Relaxed surfaces of GeSiCo5Ni (Pmmn)

Miller indices refer to the conventional cell with roughly a = 4.0 Å, b = 5.6 Å, c = 7.9 Å. A slab's termination, or an adsorbate's site, needn't be the most stable one. Unless it was free, the lattice is the bulk crystal's, which may come from another functional.

A (122) slab with O added as an adsorbate (50 Co, 10 Ge, 10 Ni, 1 O and 10 Si atoms, net moment 83.2 μB), relaxed in r2SCAN with the first 48 atoms held:
81
Lattice="9.6814 0 0 -3.2461 9.1409 0 0 0 21.9902" pbc="T T F"
Ge 3.259 4.595 5.581
Ge 0.025 6.919 5.612
Ni 4.834 0.016 5.818
Si 6.46 2.234 5.809
Ni 1.607 2.272 5.766
Co 8.874 2.256 5.823
Co -1.586 4.567 5.812
Co 0.812 4.572 5.804
Co 5.705 4.559 5.794
Co -2.431 6.878 5.818
Co 4.868 6.863 5.822
Si 6.423 9.138 5.825
Co 2.393 0.052 5.87
Co 4.042 2.271 5.851
Co 2.474 6.92 5.882
Co 4.016 9.129 5.896
Co 2.474 3.442 7.725
Co 4.872 3.431 7.69
Co 1.621 5.725 7.706
Co 0.831 1.096 7.785
Si 3.233 1.135 7.767
Co 5.67 1.13 7.778
Ni 8.094 1.141 7.776
Ge 0.021 3.4 7.769
Co 7.266 3.407 7.757
Co 4.021 5.735 7.772
Ge 6.489 5.728 7.773
Co -0.749 5.757 7.782
Ni -1.595 7.997 7.763
Co 0.826 7.984 7.81
Si 3.249 8.027 7.788
Co 5.644 8.031 7.81
Co 1.656 2.28 9.726
Co 4.075 2.266 9.713
Ge 6.495 2.302 9.746
Co 0.819 4.613 9.722
Ge 3.243 4.554 9.744
Co 2.428 6.883 9.723
Si -3.182 9.139 9.736
Co -0.78 9.121 9.717
Ni 1.638 9.133 9.738
Co -0.762 2.242 9.768
Co -1.6 4.576 9.764
Co 5.663 4.589 9.777
Co -2.41 6.875 9.773
Si -0.007 6.857 9.754
Ni 4.855 6.863 9.752
Co 4.064 9.114 9.767
Co 0.807 1.097 11.711
Ge 3.246 1.125 11.732
Ge 0.042 3.441 11.7
Co 2.471 3.45 11.728
Ni 1.654 5.741 11.726
Co 4.079 5.72 11.709
Si 6.494 5.704 11.695
Co -0.778 5.754 11.698
Ni -1.573 8.005 11.729
Co 0.841 7.97 11.678
Si 3.236 7.956 11.732
Co 5.677 8.001 11.691
Co 5.703 1.105 11.755
Co 8.121 1.117 11.775
Co 4.871 3.42 11.79
Co 7.271 3.412 11.758
Co 0.859 4.545 13.622
Co 5.644 4.646 13.624
Co 7.222 6.824 13.577
Co 4.032 9.115 13.637
Co -0.738 2.276 13.661
Co 1.67 2.264 13.696
Co 4.05 2.323 13.705
Ni -1.581 4.584 13.703
Si 3.242 4.624 13.671
Co 2.373 6.877 13.67
Ni 4.798 6.869 13.694
Co -0.741 9.091 13.706
Co 4.952 0.094 13.758
Si -0.141 6.629 13.763
Ge 6.51 2.351 13.914
Ge -3.187 9.103 13.886
O 0.682 7.81 14.673

A (122) slab with O added as an adsorbate (50 Co, 10 Ge, 10 Ni, 1 O and 10 Si atoms, net moment 83.6 μB), relaxed in r2SCAN with the first 48 atoms held:
81
Lattice="9.6814 0 0 -3.2461 9.1409 0 0 0 21.9902" pbc="T T F"
Ge 3.259 4.595 5.581
Ge 0.025 6.919 5.612
Ni 4.834 0.016 5.818
Si 6.46 2.234 5.809
Ni 1.607 2.272 5.766
Co 8.874 2.256 5.823
Co -1.586 4.567 5.812
Co 0.812 4.572 5.804
Co 5.705 4.559 5.794
Co -2.431 6.878 5.818
Co 4.868 6.863 5.822
Si 6.423 9.138 5.825
Co 2.393 0.052 5.87
Co 4.042 2.271 5.851
Co 2.474 6.92 5.882
Co 4.016 9.129 5.896
Co 2.474 3.442 7.725
Co 4.872 3.431 7.69
Co 1.621 5.725 7.706
Co 0.831 1.096 7.785
Si 3.233 1.135 7.767
Co 5.67 1.13 7.778
Ni 8.094 1.141 7.776
Ge 0.021 3.4 7.769
Co 7.266 3.407 7.757
Co 4.021 5.735 7.772
Ge 6.489 5.728 7.773
Co -0.749 5.757 7.782
Ni -1.595 7.997 7.763
Co 0.826 7.984 7.81
Si 3.249 8.027 7.788
Co 5.644 8.031 7.81
Co 1.656 2.28 9.726
Co 4.075 2.266 9.713
Ge 6.495 2.302 9.746
Co 0.819 4.613 9.722
Ge 3.243 4.554 9.744
Co 2.428 6.883 9.723
Si -3.182 9.139 9.736
Co -0.78 9.121 9.717
Ni 1.638 9.133 9.738
Co -0.762 2.242 9.768
Co -1.6 4.576 9.764
Co 5.663 4.589 9.777
Co -2.41 6.875 9.773
Si -0.007 6.857 9.754
Ni 4.855 6.863 9.752
Co 4.064 9.114 9.767
Co 0.803 1.122 11.747
Ge 3.234 1.129 11.721
Co 5.705 1.129 11.718
Ge 0.046 3.454 11.698
Co -0.762 5.738 11.73
Ni 1.647 5.707 11.728
Co 4.087 5.723 11.7
Si 6.519 5.725 11.715
Ni -1.591 7.996 11.718
Co 0.847 7.969 11.681
Si 3.241 7.974 11.697
Co 5.662 8.006 11.672
Co 8.118 1.13 11.785
Co 2.465 3.438 11.78
Co 4.877 3.428 11.769
Co 7.284 3.408 11.795
Co 5.722 4.561 13.616
Co -2.308 6.786 13.614
Co 2.501 6.862 13.592
Co 4.035 9.063 13.603
Co 4.045 2.307 13.666
Ni -1.555 4.587 13.744
Si 3.341 4.656 13.672
Ni 4.924 6.816 13.679
Si 0.096 6.868 13.656
Co -0.775 9.119 13.659
Co 1.634 9.119 13.681
Co -0.762 2.245 13.768
Co 0.915 4.612 13.761
Ge 6.459 9.001 13.849
Co 1.714 2.243 13.891
Ge 6.472 2.223 13.926
O 0.433 3.185 14.884

A (122) slab with O added as an adsorbate (50 Co, 10 Ge, 10 Ni, 1 O and 10 Si atoms, net moment 83.1 μB), relaxed in r2SCAN with the first 48 atoms held:
81
Lattice="9.6814 0 0 -3.2461 9.1409 0 0 0 21.9902" pbc="T T F"
Ge 3.259 4.595 5.581
Ge 0.025 6.919 5.612
Ni 4.834 0.016 5.818
Si 6.46 2.234 5.809
Ni 1.607 2.272 5.766
Co 8.874 2.256 5.823
Co -1.586 4.567 5.812
Co 0.812 4.572 5.804
Co 5.705 4.559 5.794
Co -2.431 6.878 5.818
Co 4.868 6.863 5.822
Si 6.423 9.138 5.825
Co 2.393 0.052 5.87
Co 4.042 2.271 5.851
Co 2.474 6.92 5.882
Co 4.016 9.129 5.896
Co 2.474 3.442 7.725
Co 4.872 3.431 7.69
Co 1.621 5.725 7.706
Co 0.831 1.096 7.785
Si 3.233 1.135 7.767
Co 5.67 1.13 7.778
Ni 8.094 1.141 7.776
Ge 0.021 3.4 7.769
Co 7.266 3.407 7.757
Co 4.021 5.735 7.772
Ge 6.489 5.728 7.773
Co -0.749 5.757 7.782
Ni -1.595 7.997 7.763
Co 0.826 7.984 7.81
Si 3.249 8.027 7.788
Co 5.644 8.031 7.81
Co 1.656 2.28 9.726
Co 4.075 2.266 9.713
Ge 6.495 2.302 9.746
Co 0.819 4.613 9.722
Ge 3.243 4.554 9.744
Co 2.428 6.883 9.723
Si -3.182 9.139 9.736
Co -0.78 9.121 9.717
Ni 1.638 9.133 9.738
Co -0.762 2.242 9.768
Co -1.6 4.576 9.764
Co 5.663 4.589 9.777
Co -2.41 6.875 9.773
Si -0.007 6.857 9.754
Ni 4.855 6.863 9.752
Co 4.064 9.114 9.767
Co 0.815 1.096 11.706
Ge 3.262 1.123 11.72
Ge 0.043 3.448 11.71
Co 2.472 3.443 11.727
Co 7.274 3.419 11.741
Co -0.771 5.746 11.681
Ni 1.656 5.729 11.725
Co 4.063 5.747 11.727
Si 6.503 5.723 11.719
Ni -1.592 7.995 11.715
Co 0.865 7.974 11.707
Si 3.243 7.966 11.689
Co 5.647 8.015 11.705
Co 5.715 1.095 11.759
Co 8.108 1.122 11.782
Co 4.875 3.428 11.783
Co 0.828 4.613 13.648
Co 5.647 4.62 13.629
Si -0.012 6.832 13.625
Co -2.392 6.856 13.61
Co -0.785 2.311 13.655
Co 1.632 2.3 13.69
Co 4.044 2.288 13.672
Ni -1.594 4.62 13.705
Si 3.242 4.589 13.66
Co 2.443 6.848 13.69
Ni 4.907 6.835 13.715
Co -0.76 9.112 13.655
Co 4.023 9.104 13.692
Ge 0.042 -0.001 13.873
Co 4.811 0.005 13.86
Ge 6.48 2.355 13.868
O 2.855 8.237 14.871

A (122) slab (50 Co, 10 Ge, 10 Ni and 10 Si atoms, net moment 83.3 μB), relaxed in r2SCAN with the first 48 atoms held:
80
Lattice="9.6814 0 0 -3.2461 9.1409 0 0 0 21.9902" pbc="T T F"
Ge 3.259 4.595 5.581
Ge 0.025 6.919 5.612
Ni 4.834 0.016 5.818
Si 6.46 2.234 5.809
Ni 1.607 2.272 5.766
Co 8.874 2.256 5.823
Co -1.586 4.567 5.812
Co 0.812 4.572 5.804
Co 5.705 4.559 5.794
Co -2.431 6.878 5.818
Co 4.868 6.863 5.822
Si 6.423 9.138 5.825
Co 2.393 0.052 5.87
Co 4.042 2.271 5.851
Co 2.474 6.92 5.882
Co 4.016 9.129 5.896
Co 2.474 3.442 7.725
Co 4.872 3.431 7.69
Co 1.621 5.725 7.706
Co 0.831 1.096 7.785
Si 3.233 1.135 7.767
Co 5.67 1.13 7.778
Ni 8.094 1.141 7.776
Ge 0.021 3.4 7.769
Co 7.266 3.407 7.757
Co 4.021 5.735 7.772
Ge 6.489 5.728 7.773
Co -0.749 5.757 7.782
Ni -1.595 7.997 7.763
Co 0.826 7.984 7.81
Si 3.249 8.027 7.788
Co 5.644 8.031 7.81
Co 1.656 2.28 9.726
Co 4.075 2.266 9.713
Ge 6.495 2.302 9.746
Co 0.819 4.613 9.722
Ge 3.243 4.554 9.744
Co 2.428 6.883 9.723
Si -3.182 9.139 9.736
Co -0.78 9.121 9.717
Ni 1.638 9.133 9.738
Co -0.762 2.242 9.768
Co -1.6 4.576 9.764
Co 5.663 4.589 9.777
Co -2.41 6.875 9.773
Si -0.007 6.857 9.754
Ni 4.855 6.863 9.752
Co 4.064 9.114 9.767
Co 0.807 1.098 11.708
Ge 3.25 1.128 11.722
Co 5.716 1.121 11.719
Co 2.47 3.449 11.734
Ge 0.037 3.451 11.722
Ni 1.649 5.718 11.711
Co 4.069 5.728 11.715
Si 6.506 5.721 11.728
Co -0.768 5.752 11.707
Ni -1.593 7.995 11.733
Co 0.85 7.966 11.682
Si 3.244 7.971 11.704
Co 5.666 8.011 11.683
Co 8.115 1.127 11.786
Co 4.869 3.426 11.806
Co 7.268 3.413 11.761
Co 5.688 4.588 13.648
Co -2.332 6.8 13.626
Co 2.484 6.865 13.598
Co 4.02 9.072 13.615
Co -0.755 2.28 13.682
Co 1.645 2.279 13.679
Co 4.033 2.298 13.701
Ni -1.562 4.578 13.723
Co 0.857 4.597 13.659
Si 3.269 4.618 13.68
Ni 4.913 6.839 13.681
Si 0.078 6.85 13.664
Co -0.751 9.109 13.677
Co 1.629 9.134 13.669
Ge 6.48 2.261 13.911
Ge -3.21 9.074 13.879
